Relaxed point defects in Th2CBr3 (C2/m)

Each is one defect in a periodic cell, named by the atoms that it adds and removes. Nearby atoms may have rearranged, and its site needn't be the most stable one. Unless it was free, the lattice is the bulk crystal's, which may come from another functional.

One interstitial Br atom (Br25C8Th16, charge -3), loosely relaxed in r2SCAN+rVV10:
49
Lattice="8.4163 6.2317 0.1813 5.6245 -4.1545 -9.5965 -2.7918 6.2317 -9.7778" pbc="T T T"
Th 7.812 6.216 -17.077
Br 10.803 6.656 -16.993
C 8.131 4.155 -15.989
C 7.956 8.268 -15.894
Br 5.101 2.115 -15.599
Br 5.14 6.078 -15.595
Th 10.234 4.248 -14.883
Th 10.056 8.333 -14.709
Th 6.886 4.037 -14.005
Th 6.717 8.142 -13.886
Br 3.377 0.098 -13.227
Br 3.234 4.143 -13.238
C 8.953 4.098 -12.827
C 8.756 8.26 -12.717
Th 0.514 4.107 -11.751
Br 5.987 -2.036 -11.68
Th 9.12 2.038 -11.694
Br 6.098 2.079 -11.651
Th 9.079 6.149 -11.674
Br 5.954 10.305 -11.699
Br 6.067 6.06 -11.645
Br 2.856 3.885 -9.89
Br 2.83 8.556 -9.941
Br 2.976 -0.115 -9.746
Br 11.43 2.084 -9.601
Br 0.027 6.222 -9.472
Br 8.391 4.054 -9.387
Br 8.223 0.032 -9.346
Br 8.377 8.195 -9.345
Br 5.369 7.723 -8.069
Br 5.399 4.679 -7.989
Th 2.207 2.016 -7.451
Th 2.789 6.203 -7.53
Br 5.144 -2.107 -7.375
Br 5.179 1.573 -7.35
Th 10.564 4.093 -7.262
C 2.481 4.1 -6.379
C 2.274 -0.071 -6.297
Br 7.952 8.386 -5.801
Br 7.949 4.024 -5.745
Th 4.573 4.002 -5.253
Th 4.349 -0.132 -5.1
Th 1.215 4.25 -4.409
Th 1.027 0.005 -4.296
Br 6.16 6.192 -3.576
Br 6.114 1.855 -3.508
C 3.269 4.135 -3.221
C 3.064 -0.049 -3.12
Th 3.34 2.071 -2.068

Th in place of one C atom (Br24C7Th17, charge +2), loosely relaxed in r2SCAN+rVV10:
48
Lattice="8.4163 6.2317 0.1813 5.6245 -4.1545 -9.5965 -2.7918 6.2317 -9.7778" pbc="T T T"
Th 7.807 6.248 -17.215
C 8.04 4.139 -16.034
C 8.284 8.322 -16.045
Br 5.243 1.941 -15.739
Th 2.072 2.007 -15.541
Br 5.402 6.47 -15.513
Th 10.079 4.15 -14.89
Th 6.715 4.126 -14.062
Br 3.578 4.141 -13.777
Th 7.405 8.323 -13.799
Br 3.244 0.053 -13.331
C 8.779 3.994 -12.946
Th 1.849 2.481 -12.042
Br 6.019 2.057 -11.862
Br 5.932 -1.944 -11.821
Br 6.113 6.179 -11.829
Br 5.847 10.302 -11.838
Th 9.049 2.021 -11.621
Th 9.033 5.758 -11.484
Th 0.235 4.595 -11.328
Br 3.008 4.34 -9.877
Br 2.921 8.313 -9.858
Br 3.065 -0.093 -9.781
Br 11.406 2.098 -9.683
Br 8.164 0.077 -9.351
Br -0.461 6.7 -9.383
Br 8.368 8.103 -9.412
Br 8.026 3.957 -9.259
Br 5.211 10.151 -7.703
Th 2.23 6.232 -7.62
Br 5.148 -1.851 -7.496
Th 2.216 2.015 -7.528
Th 10.533 4.138 -7.386
Br 5.223 6.205 -7.439
Br 5.174 1.921 -7.3
C 2.505 4.129 -6.407
C 2.299 -0.047 -6.278
Br 7.894 8.371 -5.915
Br 8.025 3.966 -5.705
Th 4.56 4.107 -5.256
Th 4.283 -0.106 -5.014
Th 1.183 4.143 -4.454
Th 9.323 6.278 -4.165
Br 6.059 6.235 -3.607
Br 5.941 1.971 -3.537
C 3.214 4.191 -3.293
C 2.923 0.116 -3.105
Th 3.338 2.189 -2.009

Th in place of one C atom (Br24C7Th17, charge -2), loosely relaxed in r2SCAN+rVV10:
48
Lattice="8.4163 6.2317 0.1813 5.6245 -4.1545 -9.5965 -2.7918 6.2317 -9.7778" pbc="T T T"
Th 7.786 6.268 -17.059
C 7.963 4.074 -15.994
C 8.183 8.295 -15.892
Br 5.037 2.005 -15.817
Br 5.278 6.431 -15.451
Th 1.97 2.007 -15.165
Th 10.058 4.049 -14.891
Th 6.619 3.979 -14.049
Th 7.381 8.3 -13.616
Br 3.385 4.222 -13.511
Br 11.613 6.097 -13.083
C 8.683 3.817 -13.005
Th 0.742 4.694 -12.068
Br 6.041 6.041 -11.768
Br 6.16 10.513 -11.756
Br 5.988 -1.952 -11.7
Br 5.93 1.984 -11.691
Th 1.971 2.226 -11.663
Th 9.036 1.971 -11.627
Th 8.979 5.597 -11.51
Br 3.158 4.46 -9.934
Br 3.02 -0.263 -9.805
Br 2.965 8.407 -9.798
Br 11.366 2.05 -9.551
Br -0.252 6.404 -9.605
Br 8.173 -0.014 -9.287
Br 8.248 7.691 -9.344
Br 8.1 3.828 -9.177
Th 2.152 2.128 -7.714
Br 5.192 2.117 -7.722
Th 2.165 6.23 -7.646
Br 5.209 6.24 -7.592
Br 5.148 10.272 -7.578
Br 5.172 -1.946 -7.438
Th 10.573 4.146 -7.198
C 2.326 0.151 -6.413
C 2.407 4.189 -6.417
Br 7.745 8.432 -6.002
Br 8.035 4.042 -5.636
Th 4.413 0.257 -5.307
Th 4.492 4.14 -5.331
Th 1.089 4.172 -4.478
Th 0.978 0.216 -4.441
Br 6.074 2.147 -3.492
Br 6.13 6.208 -3.518
C 3.045 0.446 -3.408
C 3.164 4.2 -3.359
Th 3.415 2.241 -2.032

Th in place of one C atom (Br24C7Th17, charge -4), loosely relaxed in r2SCAN+rVV10:
48
Lattice="8.4163 6.2317 0.1813 5.6245 -4.1545 -9.5965 -2.7918 6.2317 -9.7778" pbc="T T T"
Th 7.775 6.292 -17.062
C 7.959 4.183 -15.988
C 8.204 8.279 -15.889
Br 5.065 2.045 -15.797
Br 5.219 6.448 -15.492
Th 2.013 2.041 -15.203
Th 10.054 4.051 -14.877
Th 6.649 4.061 -14.036
Th 7.417 8.272 -13.592
Br 3.386 4.227 -13.484
Br 3.323 -0.13 -13.313
C 8.714 3.923 -12.961
Th 0.704 4.623 -12.09
Th 1.83 2.12 -11.792
Br 5.986 -1.97 -11.686
Br 5.944 2.008 -11.705
Th 9.012 1.989 -11.711
Br 5.994 6.084 -11.711
Br 6.106 10.498 -11.72
Th 8.96 5.72 -11.506
Br 3.044 4.331 -9.896
Br 2.998 -0.253 -9.799
Br 2.958 8.397 -9.796
Br 11.346 2.057 -9.592
Br -0.205 6.372 -9.592
Br 8.185 0.001 -9.323
Br 8.213 7.816 -9.271
Br 8.137 3.842 -9.222
Br 5.193 2.109 -7.724
Th 2.163 2.098 -7.59
Br 5.256 6.218 -7.616
Br 5.159 10.269 -7.595
Br 5.223 -1.935 -7.501
Th 2.229 6.257 -7.531
Th 10.606 4.115 -7.163
C 2.362 4.173 -6.46
C 2.321 0.058 -6.402
Br 7.753 8.391 -5.961
Br 8.006 4.042 -5.669
Th 4.429 0.22 -5.302
Th 4.46 4.152 -5.341
Th 1.087 4.153 -4.482
Th 1.012 0.192 -4.434
Br 6.067 2.155 -3.499
Br 6.119 6.206 -3.543
C 3.07 0.39 -3.393
C 3.175 4.178 -3.336
Th 3.41 2.213 -2.067

Th in place of one C atom (Br24C7Th17, charge +1, atomic moments summing to 0.6 μB), loosely relaxed in r2SCAN+rVV10:
48
Lattice="8.4163 6.2317 0.1813 5.6245 -4.1545 -9.5965 -2.7918 6.2317 -9.7778" pbc="T T T"
Th 7.813 6.244 -17.203
C 8.05 4.164 -16.033
C 8.282 8.31 -16.038
Br 5.22 1.929 -15.759
Th 2.078 1.951 -15.523
Br 5.374 6.46 -15.548
Th 10.111 4.151 -14.901
Th 6.721 4.125 -14.064
Br 3.586 4.146 -13.769
Th 7.373 8.314 -13.805
Br 3.283 0.043 -13.304
C 8.797 4.008 -12.951
Th 1.844 2.484 -12.077
Br 5.939 -1.952 -11.792
Br 5.999 2.072 -11.82
Br 6.08 6.175 -11.79
Br 5.833 10.292 -11.812
Th 9.041 2.025 -11.661
Th 9.009 5.789 -11.523
Th 0.223 4.604 -11.317
Br 2.985 4.328 -9.864
Br 2.923 8.32 -9.858
Br 3.022 -0.09 -9.771
Br 11.388 2.121 -9.679
Br 8.182 0.075 -9.364
Br -0.45 6.727 -9.383
Br 8.391 8.115 -9.386
Br 8.05 3.97 -9.274
Br 5.225 10.148 -7.757
Th 2.258 6.236 -7.578
Br 5.138 -1.887 -7.492
Th 2.234 2.014 -7.468
Br 5.265 6.21 -7.495
Br 5.195 1.922 -7.345
Th 10.514 4.124 -7.345
C 2.484 4.138 -6.412
C 2.3 -0.072 -6.284
Br 7.883 8.367 -5.915
Br 7.979 3.965 -5.715
Th 4.552 4.125 -5.268
Th 4.299 -0.098 -5.021
Th 1.161 4.153 -4.445
Th 9.331 6.263 -4.162
Br 6.084 6.238 -3.588
Br 5.96 1.972 -3.543
C 3.211 4.195 -3.292
C 2.94 0.108 -3.103
Th 3.342 2.19 -2.037

Th in place of one C atom (Br24C7Th17, charge -3, atomic moments summing to 0.6 μB), loosely relaxed in r2SCAN+rVV10:
48
Lattice="8.4163 6.2317 0.1813 5.6245 -4.1545 -9.5965 -2.7918 6.2317 -9.7778" pbc="T T T"
Th 7.787 6.284 -17.026
C 7.939 4.083 -16.02
C 8.177 8.318 -15.887
Br 5.05 1.947 -15.789
Br 5.248 6.438 -15.463
Th 1.948 2.009 -15.097
Th 10.034 4.042 -14.893
Th 6.614 3.968 -14.072
Th 7.367 8.34 -13.606
Br 3.386 4.236 -13.506
Br 3.281 -0.209 -13.315
C 8.666 3.798 -13.006
Th 0.796 4.755 -12.041
Br 6.022 6.053 -11.817
Br 6.009 -1.951 -11.679
Br 5.938 1.958 -11.719
Br 6.173 10.577 -11.748
Th 9.023 1.975 -11.633
Th 1.904 2.21 -11.627
Th 8.973 5.652 -11.576
Br 3.215 4.501 -9.932
Br 3.015 -0.313 -9.819
Br 2.991 8.429 -9.767
Br 11.361 2.054 -9.569
Br -0.248 6.425 -9.561
Br 8.175 0.012 -9.287
Br 8.162 7.66 -9.338
Br 8.134 3.81 -9.196
Th 2.108 2.112 -7.8
Br 5.157 2.13 -7.69
Th 2.182 6.198 -7.62
Br 5.23 6.218 -7.562
Br 5.16 10.288 -7.54
Br 5.2 -1.973 -7.417
Th 10.587 4.15 -7.187
C 2.338 0.162 -6.441
C 2.404 4.126 -6.437
Br 7.787 8.405 -6.023
Br 7.99 4.095 -5.681
Th 4.418 0.242 -5.305
Th 4.488 4.144 -5.326
Th 0.991 0.234 -4.452
Th 1.087 4.128 -4.483
Br 6.078 2.168 -3.483
Br 6.088 6.22 -3.52
C 3.045 0.488 -3.431
C 3.166 4.171 -3.33
Th 3.444 2.215 -2

Th in place of one Br atom (Br23C8Th17, charge +1), loosely relaxed in r2SCAN+rVV10:
48
Lattice="8.4163 6.2317 0.1813 5.6245 -4.1545 -9.5965 -2.7918 6.2317 -9.7778" pbc="T T T"
Br 10.673 6.228 -17.185
Th 7.729 6.266 -17.199
C 8.022 4.239 -15.964
C 8.035 8.288 -15.952
Br 5.143 6.267 -15.609
Th 10.151 8.288 -14.851
Th 10.07 4.162 -14.831
Th 6.673 4.038 -14.074
Th 6.774 8.347 -13.96
Br 3.352 -0.013 -13.385
Br 3.322 4.114 -13.412
C 8.76 4.151 -12.883
C 8.852 8.26 -12.828
Th 0.714 4.117 -11.829
Br 6.036 6.213 -11.813
Br 6.059 2.154 -11.668
Br 6.105 10.385 -11.714
Th 9.064 2.126 -11.577
Th 9.021 6.195 -11.637
Br 3.055 4.085 -9.869
Br 3.054 8.454 -9.906
Br 2.951 0.017 -9.828
Br 11.414 2.144 -9.626
Br 8.178 0.018 -9.374
Br -0.178 6.344 -9.444
Br 8.227 4.203 -9.336
Br 8.134 8.416 -9.326
Th 2.385 6.331 -7.689
Th 2.121 2.121 -7.557
Br 5.2 -2.065 -7.414
Br 5.136 2.161 -7.41
Br 5.353 6.215 -7.422
Th 10.615 4.183 -7.335
Th -0.427 4.552 -7.094
C 2.076 4.282 -6.353
C 2.459 0.006 -6.335
Br 7.999 4.184 -5.811
Br 7.912 8.109 -5.715
Th 4.274 4.226 -5.273
Th 4.527 0.051 -5.227
Th 1.219 -0.042 -4.311
Th 1.051 4.207 -4.2
Br 6.077 2.183 -3.621
Br 6.006 6.188 -3.557
C 3.281 0.005 -3.173
C 3.169 4.232 -3.17
Br 0.449 1.998 -2.084
Th 3.477 2.139 -2.043

Th in place of one Br atom (Br23C8Th17, charge +3), relaxed in r2SCAN+rVV10:
48
Lattice="8.4163 6.2317 0.1813 5.6245 -4.1545 -9.5965 -2.7918 6.2317 -9.7778" pbc="T T T"
Th 7.757 6.215 -17.2
Br 10.88 6.32 -17.091
Th 4.523 2.087 -16.111
C 7.753 8.274 -15.973
C 8.167 4.189 -15.94
Br 5.161 6.049 -15.645
Th 10.217 4.232 -14.808
Th 9.773 8.304 -14.767
Th 6.839 4.056 -13.975
Th 6.514 8.255 -13.907
Br 3.52 0.306 -13.612
Br 3.444 3.87 -13.59
C 8.931 4.166 -12.825
C 8.589 8.263 -12.733
Th 0.568 4.091 -11.777
Br 6.014 10.428 -11.769
Br 6.217 2.066 -11.706
Br 5.997 6.124 -11.742
Th 9.189 2.101 -11.558
Th 8.98 6.211 -11.546
Br 2.995 -0.042 -9.863
Br 2.994 4.127 -9.92
Br 3.026 8.356 -9.857
Br 11.49 2.092 -9.569
Br 8.237 -0.018 -9.391
Br -0.23 6.223 -9.386
Br 8.201 4.136 -9.342
Br 8.248 8.319 -9.307
Th 2.276 2.093 -7.576
Th 2.361 6.251 -7.597
Br 5.225 -2.141 -7.465
Br 5.252 2.005 -7.378
Th 10.514 4.151 -7.381
Br 5.364 6.288 -7.376
C 2.564 4.172 -6.363
C 2.437 -0.01 -6.344
Br 7.95 4.226 -5.791
Br 8.047 8.41 -5.85
Th 4.486 -0.083 -5.191
Th 4.627 4.163 -5.24
Th 1.252 4.219 -4.359
Th 1.149 0.073 -4.34
Br 6.112 2.001 -3.575
Br 6.161 6.297 -3.543
C 3.212 -0.029 -3.182
C 3.343 4.216 -3.24
Br 0.472 2.122 -2.146
Th 3.469 2.128 -2.049

Th in place of one Br atom (Br23C8Th17, charge -1, atomic moments summing to 1 μB), loosely relaxed in r2SCAN+rVV10:
48
Lattice="8.4163 6.2317 0.1813 5.6245 -4.1545 -9.5965 -2.7918 6.2317 -9.7778" pbc="T T T"
Th 7.8 6.216 -17.155
C 8.073 8.279 -15.957
C 8.07 4.199 -15.921
Br 5.176 2.088 -15.728
Br 5.081 6.283 -15.69
Th 10.168 8.275 -14.871
Th 10.134 4.155 -14.766
Th 6.769 8.31 -13.974
Th 6.715 4.191 -13.913
Br 3.511 0.114 -13.251
Br 3.539 3.996 -13.245
C 8.862 8.313 -12.928
C 8.818 4.236 -12.82
Th 0.776 4.099 -11.881
Th 8.7 2.082 -11.675
Br 6.113 6.319 -11.676
Th 9.165 6.296 -11.653
Br 6.151 10.361 -11.701
Th 4.765 2.063 -11.132
Br 3.143 -0.263 -9.857
Br 3.15 4.391 -9.844
Br 3.012 8.339 -9.82
Br 11.24 2.027 -9.644
Br -0.075 6.19 -9.615
Br 8.211 -0.127 -9.387
Br 8.235 4.292 -9.383
Br 8.459 8.355 -9.385
Br 5.336 2.068 -8.073
Br 5.224 -2.145 -7.501
Th 2.234 6.281 -7.508
Br 5.244 6.297 -7.453
Br 5.194 10.351 -7.506
Th 2.331 2.08 -7.409
Th 10.599 4.1 -7.391
C 2.499 -0.101 -6.382
C 2.474 4.215 -6.365
Br 7.911 4.128 -5.897
Br 7.915 8.26 -5.925
Th 4.557 -0.025 -5.285
Th 4.508 4.238 -5.196
Th 1.175 -0.031 -4.401
Th 1.087 4.129 -4.382
Br 6.114 2.089 -3.572
Br 6.14 6.26 -3.504
C 3.287 -0.043 -3.294
C 3.189 4.118 -3.248
Br 0.452 1.989 -2.162
Th 3.451 2.051 -2.095

Th in place of one Br atom (Br23C8Th17, charge -3, atomic moments summing to 1 μB), loosely relaxed in r2SCAN+rVV10:
48
Lattice="8.4163 6.2317 0.1813 5.6245 -4.1545 -9.5965 -2.7918 6.2317 -9.7778" pbc="T T T"
Th 7.786 6.213 -17.093
Br 10.807 6.201 -17.06
C 8.021 4.183 -15.917
C 8.04 8.274 -15.947
Br 5.152 2.067 -15.725
Br 5.051 6.3 -15.643
Th 10.138 8.317 -14.837
Th 10.08 4.129 -14.738
Th 6.679 4.167 -13.874
Th 6.759 8.336 -13.944
Br 3.449 0.073 -13.28
Br 3.548 3.992 -13.241
C 8.844 8.296 -12.885
C 8.79 4.235 -12.783
Th 0.735 4.132 -11.961
Th 8.652 2.089 -11.664
Th 9.113 6.282 -11.658
Br 6.067 6.351 -11.664
Br 6.096 10.376 -11.643
Th 4.909 2.045 -11.222
Br 3.076 -0.196 -9.825
Br 3.071 4.337 -9.817
Br 2.996 8.329 -9.794
Br 11.218 2.035 -9.609
Br -0.097 6.195 -9.598
Br 8.468 8.367 -9.391
Br 8.201 -0.144 -9.334
Br 8.24 4.303 -9.331
Br 5.333 2.067 -8.107
Br 5.218 -2.106 -7.485
Th 2.197 6.27 -7.48
Th 2.333 2.093 -7.364
Br 5.197 6.255 -7.421
Th 10.607 4.118 -7.308
C 2.447 -0.052 -6.369
C 2.412 4.213 -6.347
Br 7.893 4.13 -5.863
Br 7.882 8.261 -5.927
Th 4.52 0.004 -5.245
Th 4.434 4.223 -5.144
Th 1.149 -0.015 -4.374
Th 1.039 4.109 -4.33
Br 6.098 2.116 -3.526
Br 6.152 6.252 -3.503
C 3.253 0.009 -3.258
C 3.15 4.115 -3.191
Br 0.407 1.961 -2.11
Th 3.414 2.064 -2.075

Th in place of one Br atom (Br23C8Th17, charge -2, atomic moments summing to 0.5 μB), loosely relaxed in r2SCAN+rVV10:
48
Lattice="8.4163 6.2317 0.1813 5.6245 -4.1545 -9.5965 -2.7918 6.2317 -9.7778" pbc="T T T"
Th 7.8 6.209 -17.143
C 8.069 8.258 -15.959
C 8.072 4.189 -15.928
Br 5.171 2.092 -15.734
Br 5.063 6.292 -15.691
Th 10.166 8.277 -14.867
Th 10.123 4.157 -14.76
Th 6.768 8.303 -13.969
Th 6.712 4.204 -13.925
Br 3.516 0.115 -13.263
Br 3.542 4.012 -13.251
C 8.859 8.287 -12.922
C 8.807 4.225 -12.816
Th 0.778 4.1 -11.931
Th 8.676 2.08 -11.655
Br 6.105 6.316 -11.665
Th 9.162 6.283 -11.668
Br 6.144 10.362 -11.69
Th 4.819 2.072 -11.181
Br 3.136 4.372 -9.852
Br 3.126 -0.225 -9.846
Br 3.006 8.337 -9.822
Br 11.236 2.022 -9.634
Br -0.072 6.184 -9.624
Br 8.212 -0.156 -9.375
Br 8.263 4.311 -9.363
Br 8.49 8.355 -9.411
Br 5.359 2.075 -8.154
Br 5.232 -2.129 -7.504
Th 2.227 6.275 -7.505
Br 5.195 10.352 -7.514
Th 2.355 2.082 -7.371
Th 10.623 4.1 -7.351
Br 5.237 6.276 -7.445
C 2.473 -0.081 -6.381
C 2.46 4.225 -6.363
Br 7.911 4.126 -5.886
Br 7.909 8.26 -5.939
Th 4.554 0.002 -5.272
Th 4.498 4.211 -5.179
Th 1.177 -0.029 -4.399
Th 1.081 4.122 -4.377
Br 6.132 2.096 -3.547
Br 6.151 6.251 -3.511
C 3.284 -0.022 -3.283
C 3.187 4.132 -3.231
Br 0.443 1.976 -2.157
Th 3.442 2.059 -2.109

C in place of one Th atom (Br24C9Th15, charge -2), relaxed in r2SCAN+rVV10:
48
Lattice="8.4163 6.2317 0.1813 5.6245 -4.1545 -9.5965 -2.7918 6.2317 -9.7778" pbc="T T T"
Th 7.799 6.305 -17.318
Br 10.837 6.323 -17.107
C 8.077 8.337 -16.034
Br 5.092 2.095 -15.742
Br 5.105 6.284 -15.675
C 8.123 4.935 -15.639
Th 10.022 3.975 -14.922
Th 10.165 8.354 -14.922
C 8.408 2.054 -14.353
Th 6.82 3.989 -14.076
Th 6.776 8.335 -14.08
Br 3.22 -0.011 -13.472
Br 3.248 4.219 -13.45
C 8.831 8.274 -12.96
C 8.878 4.316 -12.743
Th 8.985 2.072 -11.859
Th 0.623 4.186 -11.915
Br 6.07 6.24 -11.939
Br 6.041 10.377 -11.895
Br 5.955 2.097 -11.65
Th 9.093 6.244 -11.608
Br 2.928 3.901 -9.99
Br 3.086 -0.112 -9.91
Br 3.067 8.523 -9.905
Br 11.397 2.21 -9.729
Br -0.135 6.116 -9.707
Br 8.079 8.361 -9.493
Br 8.158 0.005 -9.404
Br 8.212 4.217 -9.378
Th 2.104 2.015 -7.706
Br 5.189 -2.043 -7.498
Br 5.178 2.034 -7.546
Th 10.585 4.153 -7.466
Br 5.133 6.172 -7.515
C 2.393 -0.016 -6.464
C 2.481 3.267 -5.953
Br 7.965 4.137 -5.909
Br 7.868 8.279 -5.929
Th 4.47 0.025 -5.337
Th 4.368 4.296 -5.28
Th 1.104 0.001 -4.479
Th 1.174 4.31 -4.44
Br 6.022 2.091 -3.693
Br 6.185 6.2 -3.548
C 3.173 0.065 -3.375
C 3.244 3.992 -3.101
Br 0.446 2.083 -2.31
Th 3.47 2.061 -1.934

C in place of one Th atom (Br24C9Th15, charge -4), loosely relaxed in r2SCAN+rVV10:
48
Lattice="8.4163 6.2317 0.1813 5.6245 -4.1545 -9.5965 -2.7918 6.2317 -9.7778" pbc="T T T"
Th 7.786 6.329 -17.288
Br 10.82 6.316 -17.132
C 8.068 8.316 -15.991
Br 5.113 2.092 -15.761
C 8.102 4.897 -15.663
Br 5.092 6.291 -15.703
Th 1.771 2.193 -15.103
Th 10.005 3.995 -14.916
C 8.405 2.074 -14.333
Th 6.811 4.008 -14.067
Th 6.745 8.404 -14.049
Br 3.25 -0.013 -13.447
Br 3.379 4.205 -13.4
C 8.834 8.257 -12.966
C 8.876 4.33 -12.743
Th 0.578 4.18 -12.031
Th 8.991 2.074 -11.881
Br 6.078 6.237 -11.875
Br 5.958 10.383 -11.741
Br 5.97 2.079 -11.646
Th 9.1 6.267 -11.61
Br 2.891 3.861 -9.996
Br 3.069 -0.114 -9.894
Br 3.027 8.496 -9.877
Br 11.374 2.2 -9.719
Br -0.096 6.125 -9.718
Br 8.083 8.321 -9.479
Br 8.181 0.024 -9.431
Br 8.26 4.202 -9.387
Th 2.097 2.001 -7.697
Br 5.273 -2.065 -7.647
Br 5.156 2.031 -7.576
Br 5.103 6.208 -7.53
Th 10.639 4.152 -7.337
C 2.397 0.008 -6.417
C 2.464 3.4 -6.06
Br 7.846 4.14 -5.95
Br 7.864 8.282 -5.935
Th 4.508 -0.062 -5.342
Th 4.374 4.286 -5.303
Th 1.182 4.304 -4.467
Th 9.501 6.151 -4.273
Br 6.049 2.087 -3.666
Br 6.175 6.222 -3.545
C 3.187 0.075 -3.391
C 3.251 3.974 -3.144
Br 0.451 2.087 -2.27
Th 3.471 2.032 -1.967

C in place of one Th atom (Br24C9Th15, charge -6, atomic moments summing to 1.1 μB), loosely relaxed in r2SCAN+rVV10:
48
Lattice="8.4163 6.2317 0.1813 5.6245 -4.1545 -9.5965 -2.7918 6.2317 -9.7778" pbc="T T T"
Br 10.794 6.152 -16.937
Th 7.86 6.308 -16.931
C 8.1 4.147 -15.915
Br 5.035 6.099 -15.804
Br 5.161 2.057 -15.74
C 8.088 8.235 -15.623
Th 10.182 3.96 -14.822
C 8.498 9.044 -14.396
Th 6.732 4.078 -13.947
Th 6.449 7.928 -13.868
Br 3.392 4.199 -13.455
Br 3.289 -0.056 -13.426
C 8.738 8.21 -13.138
C 8.879 4.191 -12.89
Th 0.674 4.049 -12.304
Th 9.021 2.076 -11.799
Th 9.045 6.298 -11.812
Br 6.082 10.384 -11.792
Br 6.012 -2.034 -11.575
Br 6.004 2.058 -11.575
Br 6.039 6.009 -11.504
Br 2.938 4.185 -9.878
Br 2.972 0.031 -9.79
Br -0.086 6.156 -9.679
Br 2.948 8.312 -9.733
Br 8.342 8.375 -9.576
Br 11.456 2.06 -9.459
Br 8.383 0.034 -9.415
Br 8.472 4.149 -9.341
Br 5.299 2.197 -7.732
Br 5.251 6.155 -7.565
Br 5.278 -1.903 -7.507
Th 2.273 2.082 -7.455
Th 2.206 6.229 -7.486
Th 10.827 4.038 -6.983
C 2.423 4.171 -6.367
C 2.461 -0.002 -6.293
Br 7.853 8.286 -6.025
Br 7.956 4.112 -5.797
Th 4.58 0.313 -5.284
Th 4.519 4.101 -5.227
Th 1.126 0.161 -4.388
Th 1.112 4.145 -4.367
C 3.226 -0.003 -3.375
Br 6.259 2.091 -3.351
Br 6.258 6.2 -3.432
C 3.199 4.151 -3.264
Th 3.407 2.066 -2.2

C in place of one Th atom (Br24C9Th15, charge -8, atomic moments summing to 1.1 μB), loosely relaxed in r2SCAN+rVV10:
48
Lattice="8.4163 6.2317 0.1813 5.6245 -4.1545 -9.5965 -2.7918 6.2317 -9.7778" pbc="T T T"
Br 10.787 6.111 -16.954
Th 7.845 6.3 -16.92
C 8.067 4.19 -15.888
Br 5.143 2.05 -15.798
Br 5 6.145 -15.816
C 8.084 8.181 -15.58
Th 10.16 3.853 -14.858
C 8.49 8.988 -14.358
Th 6.708 4.076 -13.958
Th 6.438 7.883 -13.833
Br 3.421 4.197 -13.473
Br 3.277 -0.076 -13.425
C 8.732 8.168 -13.101
C 8.865 4.18 -12.905
Th 0.685 4.054 -12.364
Th 9.024 2.074 -11.823
Th 9.024 6.256 -11.806
Br 6.107 10.371 -11.773
Br 6.001 2.045 -11.576
Br 5.996 -1.98 -11.546
Br 6.007 5.997 -11.442
Br 2.907 4.182 -9.907
Br 2.966 0.024 -9.791
Br -0.07 6.169 -9.732
Br 2.936 8.327 -9.699
Br 8.328 8.375 -9.579
Br 8.373 0.065 -9.426
Br 11.455 2.095 -9.41
Br 8.485 4.125 -9.372
Br 5.297 2.234 -7.791
Br 5.304 6.124 -7.678
Br 5.338 -1.869 -7.595
Th 2.281 2.087 -7.452
Th 2.259 6.239 -7.42
Th 10.925 4.045 -6.838
C 2.444 4.152 -6.352
C 2.413 0.032 -6.28
Br 7.839 8.313 -6.032
Br 7.968 4.086 -5.784
Th 4.578 0.363 -5.309
Th 4.557 4.138 -5.249
Th 1.113 0.219 -4.375
Th 1.111 4.164 -4.382
C 3.216 -0.002 -3.398
Br 6.289 6.207 -3.352
Br 6.248 2.113 -3.3
C 3.206 4.151 -3.288
Th 3.386 2.067 -2.231

C in place of one Br atom (Br23C9Th16, charge -1), loosely relaxed in r2SCAN+rVV10:
48
Lattice="8.4163 6.2317 0.1813 5.6245 -4.1545 -9.5965 -2.7918 6.2317 -9.7778" pbc="T T T"
Th 7.815 6.178 -17.103
Br 10.834 6.206 -17.096
C 8.021 4.069 -15.903
C 8.052 8.27 -15.95
Br 5.112 2.089 -15.753
Br 5.164 6.277 -15.605
Th 10.079 4.216 -14.764
Th 10.127 8.212 -14.829
Th 6.784 8.363 -13.962
Th 6.644 4.022 -13.817
Br 3.272 4.153 -13.368
Br 3.362 0.038 -13.283
C 8.857 4.228 -12.817
C 8.843 8.288 -12.827
C 6.743 2.08 -12.645
Th 0.648 4.154 -11.859
Br 6.079 6.273 -11.745
Br 6.059 10.372 -11.728
Th 8.766 2.072 -11.626
Th 9.096 6.206 -11.615
Br 2.998 0.004 -9.771
Br 3.011 4.14 -9.836
Br 3.022 8.32 -9.811
Br -0.167 6.195 -9.612
Br 11.341 2.054 -9.547
Br 8.27 8.363 -9.366
Br 8.212 -0.112 -9.324
Br 8.207 4.234 -9.326
Th 2.177 6.238 -7.592
Th 2.195 2.136 -7.501
Br 5.208 2.092 -7.51
Br 5.163 -2.075 -7.396
Th 10.593 4.138 -7.35
Br 5.176 6.24 -7.426
C 2.402 0.016 -6.376
C 2.39 4.246 -6.321
Br 7.937 4.131 -5.851
Br 7.966 8.274 -5.84
Th 4.475 0.087 -5.241
Th 4.447 4.094 -5.182
Th 1.124 -0.07 -4.377
Th 1.013 4.295 -4.228
Br 6.134 2.053 -3.539
Br 6.116 6.214 -3.538
C 3.204 0.012 -3.247
C 3.226 4.086 -3.236
Br 0.452 2.024 -2.17
Th 3.458 2.098 -2.046
